Relaxed structures: amorphous As27Ge8Te65

A learned potential made each cell by melting and quenching, and set its density. DFT then relaxed only the atoms.

A cell of the glass (As22Ge7Te53), relaxed in r2SCAN-D3:
82
Lattice="14.0245 0 0 0 14.0245 0 0 0 14.0245" pbc="T T T"
Te 7.028 5.264 0.076
Te 9.2 10.818 0.155
Te 4.327 8.375 0.824
Ge 0.296 13.565 1.138
Te 6.725 11.153 1.33
Te 2.715 4.729 1.362
As 2.161 11.948 1.365
Te 10.941 3.293 1.544
As 2.027 7.247 1.456
As 7.715 7.369 1.516
As 10.164 6.963 1.662
Ge 10.47 9.376 2.024
Te 9.702 13.324 2.149
Te 5.571 0.347 2.234
Te 12.918 10.049 2.21
Te 7.605 3.281 3.064
Ge 3.291 13.399 3.065
Te 13.421 4.128 3.447
As 7.753 12.132 3.528
Te 13.61 0.096 3.605
Te 1.93 1.542 3.753
Te 6.76 6.354 3.789
Te 9.697 1.559 3.865
As 5.375 2.265 4.035
Te 5.061 8.567 4.194
Te 9.001 9.854 4.175
Te 1.499 10.411 4.653
Te 3.869 11.779 5.055
As 0.461 5.898 5.295
Te 11.823 11.117 5.283
Te 3.881 4.833 5.388
Te 9.994 5.053 5.419
Ge 12.149 3.589 5.74
Te 12.763 7.809 5.912
As 0.138 11.853 6.339
Te 5.834 1.224 6.45
Te 11.977 1.139 6.619
As 3.102 7.044 6.647
As 7.917 2.824 7.04
Te 5.258 8.628 7.011
Te 9.188 13.534 6.957
As 1.2 2.548 7.207
As 13.827 4.621 7.283
Te 6.92 11.727 7.318
Te 10.972 6.598 7.632
As 3.46 3.589 7.698
Te 8.756 9.674 7.667
As 10.781 11.566 7.672
Te 6.97 5.07 8.051
Te 0.721 9.97 8.317
Te 2.738 5.807 8.941
Te 2.678 11.753 9.315
As 8.191 1.881 9.36
Te 13.332 13.988 9.675
Te 0.673 2.358 9.797
Te 10.589 2.978 9.766
Te 5.356 0.159 9.883
Te 12.878 6.904 10.217
As 6.951 3.852 10.363
As 4.766 2.681 10.458
Ge 8.888 9.517 10.469
Ge 13.228 9.352 10.615
Te 5.369 7.87 10.74
Te 11.117 10.862 11.088
As 1.015 12.58 11.18
Te 6.498 10.528 11.29
Te 8.811 7.207 11.802
Te 7.067 13.513 11.937
As 9.568 3.975 11.984
As 2.492 0.376 12.055
Te 11.481 0.62 12.116
Te 0.958 9.714 12.519
As 3.273 4.773 12.811
Ge 5.017 6.587 13.02
Te 4.911 2.637 13.068
Te 11.882 4.763 13.113
Te 0.893 6.979 13.109
As 10.995 7.3 13.313
Te 3.794 12.565 13.456
Te 9.254 1.815 13.628
Te 12.321 12.559 13.827
Te 1.099 1.628 13.854

A cell of the glass (As22Ge6Te53), relaxed in r2SCAN-D3:
81
Lattice="13.9796 0 0 0 13.9796 0 0 0 13.9796" pbc="T T T"
Ge 9.805 13.863 0.107
Te 4.618 1.336 0.261
Te 2.659 10.504 0.68
Te 5.106 4.008 1.033
As 11.288 12.1 1.077
Te 4.615 7.447 1.155
Te 1.354 12.857 1.334
Te 8.492 1.624 1.603
As 9.708 10.333 1.806
Te 11.975 3.538 1.935
As 0.114 2.01 2.02
Te 10.437 6.824 2.039
As 1.514 4.036 2.415
As 8.012 5.858 2.379
Te 7.84 12.142 2.439
As 13.487 5.402 2.985
Te 6.54 7.847 3.294
Te 11.788 13.476 3.26
Te 4.261 0.694 3.718
Te 5.351 3.231 3.934
Te 2.411 11.703 3.915
Ge 9.553 12.851 4.436
As 0.387 1.399 4.499
Te 2.155 6.987 4.49
Te 8.751 4.703 4.59
Te 6.298 11.114 4.637
Te 13.876 10.84 4.665
As 1.787 3.45 4.844
Te 8.224 1.01 5.183
As 13.735 4.777 5.425
Ge 5.966 13.635 5.397
Te 12.266 2.556 5.554
Te 10.622 6.573 5.668
Te 10.097 10.6 5.701
Ge 0.959 8.835 5.934
Te 5.875 5.919 6.144
Ge 3.442 6.747 6.814
As 12.382 13.585 7.154
Te 13.068 7.917 7.519
Te 3.002 9.293 7.493
As 0.573 0.774 7.567
Te 6.41 10.193 7.74
Te 4.097 2.176 7.807
Ge 8.871 11.117 8.004
As 13.184 11.389 8.011
Te 5.238 13.639 7.954
Te 9.871 5.463 8.115
Te 5.987 4.167 8.308
Te 2.126 5.115 8.415
Te 1.611 12.402 8.357
Te 8.879 13.608 8.752
Te 12.182 4.081 8.991
As 0.809 7.168 9.367
As 11.368 13.919 9.398
Te 7.533 7.282 9.749
Te 10.223 9.819 9.806
Te 0.324 1.954 9.989
Te 9.001 3.103 10.24
As 12.071 11.656 10.244
As 12.785 6.178 10.485
Te 5.909 9.577 10.486
As 2.299 0.313 11.008
Te 4.502 12.3 11.302
Te 6.718 2.195 11.788
Te 4.976 4.682 11.881
As 7.325 6.044 12.059
As 1.84 10.4 12.081
Te 0.549 12.735 12.332
As 10.409 3.404 12.436
Te 3.077 7.307 12.373
Te 13.784 4.873 12.504
Te 8.013 12.799 12.55
Te 2.477 2.328 12.698
Te 11.649 1.127 12.766
Te 13.548 9.074 12.769
Te 9.49 10.114 13.084
Te 10.596 7.289 13.339
Te 6.617 8.245 13.405
As 8.219 3.349 13.704
As 0.864 6.952 13.739
Te 5.297 11.787 13.901

A cell of the glass (As22Ge7Te53), relaxed in r2SCAN-D3:
82
Lattice="14.0245 0 0 0 14.0245 0 0 0 14.0245" pbc="T T T"
Te 4.181 10.666 0.414
Ge 12.222 13.99 0.479
Te 9.035 11.368 0.584
Te 7.523 4.444 0.681
Te 7.383 7.62 0.683
Ge 11.363 4.315 0.829
Te 7.942 1.621 0.855
Te 1.418 5.304 0.911
Te 2.49 0.795 1.053
Te 12.967 6.433 1.057
Te 0.338 9.7 1.313
Te 12.825 2.299 1.57
Te 11.294 12.121 2.105
As 4.6 4.491 2.207
Te 5.766 0.972 2.5
As 5.375 6.795 2.799
Te 9.689 4.556 2.885
As 2.189 8.719 2.852
As 9.174 7.174 3.025
As 1.3 1.424 3.339
Te 2.284 4.549 3.51
As 6.077 3.235 3.78
As 7.048 9.859 3.897
Te 2.96 11.022 3.947
Te 13.716 13.326 3.963
Te 13.915 8.786 4.24
As 7.246 6.324 4.36
As 9.504 10.183 4.38
Te 3.294 0.468 4.81
As 11.722 0.866 4.852
Te 6.197 12.078 5.034
Te 12.589 3.344 5.052
Te 4.207 7.416 5.127
As 8.498 13.315 5.254
Te 10.101 7.927 5.591
Te 4.413 2.812 5.818
As 6.699 8.26 5.766
As 1.197 10.555 5.833
Te 8.682 2.703 6.496
As 9.181 11.335 6.564
Te 11.755 11.481 7.044
Ge 12.127 0.026 7.147
As 7.46 0.509 7.167
Te 2.338 8.752 7.404
Te 0.604 0.374 7.669
Te 5.69 5.365 7.798
Te 12.309 3.844 7.87
Te 0.114 5.979 7.933
Te 3.608 12.626 8.158
Ge 7.863 4.082 8.577
Te 5.912 11.106 8.578
As 10.79 1.254 8.789
As 12.47 7.775 8.81
Te 9.689 5.938 8.861
As 3.249 2.452 8.959
Te 8.928 13.479 9.166
Te 0.45 9.59 9.261
As 5.02 0.749 9.484
Te 7.605 7.66 9.831
Ge 4.35 4.47 9.882
Te 8.93 9.996 10.224
As 0.507 0.089 10.317
Te 7.372 2.427 10.532
As 4.738 9.797 10.58
Te 2.649 11.398 10.685
Ge 12.253 1.032 10.761
Te 2.522 6.109 10.783
Te 1.64 2.373 11.029
Te 12.597 3.574 11.446
Te 12.622 7.373 11.46
Te 4.379 0.384 11.986
Te 12.504 10.097 12.111
Te 5.646 4.203 12.205
Te 10.711 13.749 12.383
Te 10.063 3.742 12.641
As 6.066 10.431 12.627
Te 6.648 12.993 12.626
Te 4.459 6.787 12.725
Ge 9.955 9.797 12.695
Te 2.136 9.441 13.031
Te 9.768 7.272 13.238
Te 0.596 13.346 13.661

A cell of the glass (As22Ge6Te53), relaxed in r2SCAN-D3:
81
Lattice="13.9796 0 0 0 13.9796 0 0 0 13.9796" pbc="T T T"
As 5.289 2.252 0.096
Te 6.462 9.97 0.566
Ge 2.953 2.003 0.811
Te 9.153 7.436 0.792
Te 11.192 5.611 0.94
Te 2.003 10.627 1.134
Te 8.768 1.086 1.178
Te 1.673 4.266 1.18
Te 3.031 7.912 1.193
Te 5.309 5.91 1.426
Te 13.348 13.49 1.448
As 7.96 3.571 1.668
Te 13.412 7.114 1.825
Te 9.615 11.609 2.18
As 13.749 3.341 2.794
Te 3.078 0.709 3.085
As 8.112 6.809 3.15
Ge 11.471 13.122 3.234
Ge 0.516 0.978 3.28
As 6.3 2.758 3.356
As 9.465 4.715 3.395
Te 7.096 0.271 3.82
Te 10.749 1.618 3.944
Te 3.527 8.031 3.946
Te 4.003 10.841 3.928
Te 3.127 4.762 3.979
Te 7.906 10.362 4.547
Te 13.906 10.451 4.5
Te 13.558 6.716 4.583
As 0.673 4.301 4.877
Te 9.552 8.212 4.897
Te 7.748 3.774 5.391
As 12.373 12.35 5.406
As 0.028 0.192 5.609
As 2.1 11.366 5.678
Te 5.334 0.434 5.954
As 12.384 2.033 5.992
Te 6.341 6.13 6.163
Te 5.909 9.86 6.566
Te 3.975 4.954 6.773
Te 10.569 5.673 7.233
Te 2.695 9.459 7.339
Te 10.432 1.085 7.478
Te 0.595 6.951 7.897
Te 2.93 1.1 8.13
Te 9.225 11.451 8.061
Te 6.754 1.033 8.338
Te 12.964 4.703 8.289
Te 7.72 9.175 8.615
Te 8.731 4.467 9.049
Te 0.739 10.825 9.13
Te 0.308 0.986 9.201
As 6.441 12.578 9.31
As 11.199 8.717 9.379
Te 3.772 12.869 9.657
Ge 13.637 8.536 9.782
Te 4.845 6.352 10.073
As 10.834 11.12 10.124
Te 11.129 1.155 10.214
As 3.504 3 10.657
As 11.119 3.834 10.699
Te 8.028 6.495 10.855
Te 3.467 10.009 11.056
Te 7.508 2.435 11.301
Ge 1.268 2.128 11.388
Te 10.769 7.166 11.418
Te 13.53 11.753 11.749
Te 7.947 13.01 11.733
As 4.343 1.094 12.045
As 3.67 5.088 12.048
As 9.223 10.605 11.994
Te 0.352 7.672 12.225
Te 13.447 3.745 12.329
As 9.47 3.662 12.596
Te 5.041 8.285 12.552
Ge 1.305 10.067 12.69
As 2.086 0.468 13.045
As 5.769 4.513 13.22
Te 11.16 11.239 13.679
Te 5.926 12.438 13.663
Te 11.092 1.912 13.763

A cell of the glass (As22Ge7Te53), relaxed in r2SCAN-D3:
82
Lattice="14.0245 0 0 0 14.0245 0 0 0 14.0245" pbc="T T T"
Te 11.593 11.673 0.298
Ge 6.743 12.702 0.4
Te 13.048 4.95 0.481
As 0.882 6.803 0.554
Te 2.624 2.651 0.907
Te 7.617 1.035 1.223
As 7.485 6.553 1.48
Ge 3.209 0.168 1.614
As 3.231 9.916 1.566
Te 4.892 5.861 1.761
Te 13.73 8.772 1.859
Te 0.791 13.26 1.89
Te 7.263 10.844 2.229
Te 8.89 4.553 2.367
Ge 1.515 3.059 3.241
Te 13.504 4.741 3.181
As 1.957 8.491 3.164
Ge 4.986 10.02 3.248
As 5.237 2.843 3.288
Te 10.842 7.441 3.586
Ge 8.378 0.805 3.742
Te 10.913 1.527 3.693
Te 4.629 0.291 3.777
Te 0.725 0.693 4.207
Te 11.945 11.79 4.246
As 8.932 5.922 4.636
Te 5.416 7.815 4.607
Te 3.404 3.891 4.883
As 1.464 10.24 4.897
Te 3.762 11.514 5.045
Te 8.123 12.519 4.964
Te 7.067 2.627 5.186
As 12.162 8.248 5.739
As 11.78 14.016 5.65
Te 1.345 6.422 6.08
Te 10.494 4.517 6.213
Te 7.497 8.905 6.159
As 10.891 10.322 6.171
As 2.12 8.836 6.886
Te 13.495 3.221 6.967
Te 9.514 13.735 7.043
Te 1.828 13.644 7.319
Te 10.75 6.936 7.567
Te 5.657 0.633 7.711
Te 6.423 10.844 7.774
As 12.449 11.184 7.903
As 0.173 5.453 8.218
As 3.813 2.873 8.471
Te 5.404 4.932 8.516
Te 0.08 9.226 8.513
Te 0.405 1.472 8.976
Te 8.015 2.009 9.125
Te 10.325 10.136 9.315
Te 2.903 12.048 9.321
As 5.671 8.905 9.432
As 1.998 4.465 9.648
Te 3.501 6.613 9.884
As 5.013 13.445 9.951
Te 10.313 3.631 10.342
Te 8.003 8.18 10.342
As 13.124 12.514 10.566
As 11.06 13.789 10.78
Te 4.029 1.759 10.969
As 11.765 8.692 11.104
As 12.518 1.728 11.425
Te 4.717 10.204 11.485
Te 6.79 2.189 11.702
Te 0.819 4.239 11.954
Te 0.832 7.479 12.023
Te 0.641 0.035 12.082
Ge 12.751 10.725 12.172
Te 8.033 11.994 12.184
Te 1.229 10.255 12.534
Ge 7.744 9.228 12.822
Te 7.462 5.943 12.938
Te 9.65 3.519 13.023
As 10.187 13.475 13.113
Te 10.259 8.148 13.207
Te 5.23 4.253 13.378
Te 4.277 12.969 13.594
Te 11.823 1.824 13.973
Te 4.398 8.156 14.013
